Crystal record: AgS2O5 (C2/c)

AgS2O5 was built from AgSe2O5 (C2/c; itself a constructed crystal) by replacing Se by S.

Method
r2SCAN+D3(BJ): meta-GGA DFT (VASP), gave the structure
rev-vdW-DF2: plane-wave DFT (VASP), relaxed for itself

Computing times, on virtual CPUs of a shared Intel Xeon server
Method | k-points | One run
r2SCAN+D3(BJ) (VASP) | 6×6×5 | 4.7 min on 8 CPUs
rev-vdW-DF2 (VASP) | 6×6×5 | 3.2 min on 12 CPUs
HSE06+D3(BJ) (VASP) | 4×4×3 | 54 min on 16 CPUs
One run is the wall time to compute the 16-atom cell from scratch, at fixed geometry with those k-points, plus any analysis of its bands, orbitals and charges, which differs between methods.

A machine-learned potential finds that this structure, once disturbed, distorts and gains at least 15 meV per atom. The formation energy's elemental references include the S8 molecule.

Structure
The crystal is monoclinic (C2/c). Its primitive cell in POSCAR format:
AgS2O5
1.0
6.799 0.0868 -0.0337
4.4863 5.1096 -0.0337
-2.3591 -1.0862 7.1111
O S Ag
10 4 2
Direct
0.4469 0.5531 0.25
0.5531 0.4469 0.75
0.8723 0.3852 0.1635
0.1277 0.6148 0.8365
0.6148 0.1277 0.3365
0.3852 0.8723 0.6635
0.8674 0.3852 0.4857
0.1326 0.6148 0.5143
0.6148 0.1326 0.0143
0.3852 0.8674 0.9857
0.7202 0.5388 0.3248
0.2798 0.4612 0.6752
0.4612 0.2798 0.1752
0.5388 0.7202 0.8248
0 0 0
0 0 0.5

Ag has 4 O at 2.15 to 2.17 Å; S has 3 O at 1.48 to 1.71 Å.

Properties
Property | r2SCAN+D3(BJ) | rev-vdW-DF2
Formation energy (eV/atom) | −0.975 | −0.988
Volume per atom (Å³) | 15.24 | 15.59

It has no band gap in r2SCAN+D3(BJ).